Relaxed point defects in AgSiZnCuTe4 (I-4)

Each is one defect in a periodic cell, named by the atoms that it adds and removes. Nearby atoms may have rearranged, and its site needn't be the most stable one. Unless it was free, the lattice is the bulk crystal's, which may come from another functional.

One Zn vacancy (Ag8Cu8Si8Te32Zn7), relaxed in r2SCAN+rVV10:
63
Lattice="-12.3052 0 0 0 -12.3052 0 18.4579 18.4579 11.7042" pbc="T T T"
Si -9.249 -9.294 0.042
Si -3.056 -9.164 0.042
Ag -6.152 -6.138 0
Si -9.255 -3.083 0.007
Si -3.051 -3.07 0.007
Ag -6.153 -0.014 0
Ag -0.105 -6.253 0.095
Ag 0.105 0.1 0.095
Te -7.817 -7.749 1.5
Te -4.462 -4.564 1.518
Te 1.655 -4.591 1.513
Te -7.843 -1.588 1.518
Te -1.655 -1.562 1.513
Te -4.488 1.596 1.5
Te -1.593 -7.936 1.663
Te 1.593 1.784 1.663
Cu -3.006 -6.196 2.872
Zn -6.153 -3.076 2.926
Zn 0 -3.076 2.929
Cu 3.006 0.043 2.872
Zn -6.153 3.076 2.923
Cu 3.033 -6.223 2.98
Cu -3.033 0.07 2.98
Te -1.293 1.483 4.19
Te 1.293 4.67 4.19
Te 4.665 -4.767 4.335
Te -4.665 -1.386 4.335
Te 4.638 1.421 4.339
Te -4.638 4.731 4.339
Te -1.48 -4.741 4.352
Te 1.48 -1.412 4.352
Si -0.065 0.02 5.81
Si 6.146 0.026 5.845
Ag -2.976 2.971 5.757
Ag 2.976 3.181 5.757
Si 0.065 6.133 5.81
Si 6.159 6.127 5.845
Ag 3.091 9.228 5.852
Ag 9.215 9.23 5.852
Te 1.406 1.482 7.321
Te 7.589 1.503 7.343
Te 4.716 4.65 7.343
Te 10.9 4.671 7.321
Te 1.422 7.638 7.372
Te 7.55 7.625 7.367
Te 4.755 10.833 7.367
Te 10.883 10.82 7.372
Cu 12.305 3.076 8.746
Cu 6.153 3.076 8.778
Zn 9.244 6.134 8.765
Zn 3.095 6.168 8.791
Cu 6.153 9.229 8.811
Cu 12.305 9.229 8.778
Zn 3.061 12.324 8.765
Zn 9.211 12.29 8.791
Te 7.726 4.513 10.214
Te 13.909 4.473 10.189
Te 4.558 7.823 10.235
Te 10.714 7.807 10.185
Te 7.747 10.635 10.235
Te 13.896 10.651 10.185
Te 4.579 13.945 10.214
Te 10.701 13.984 10.189
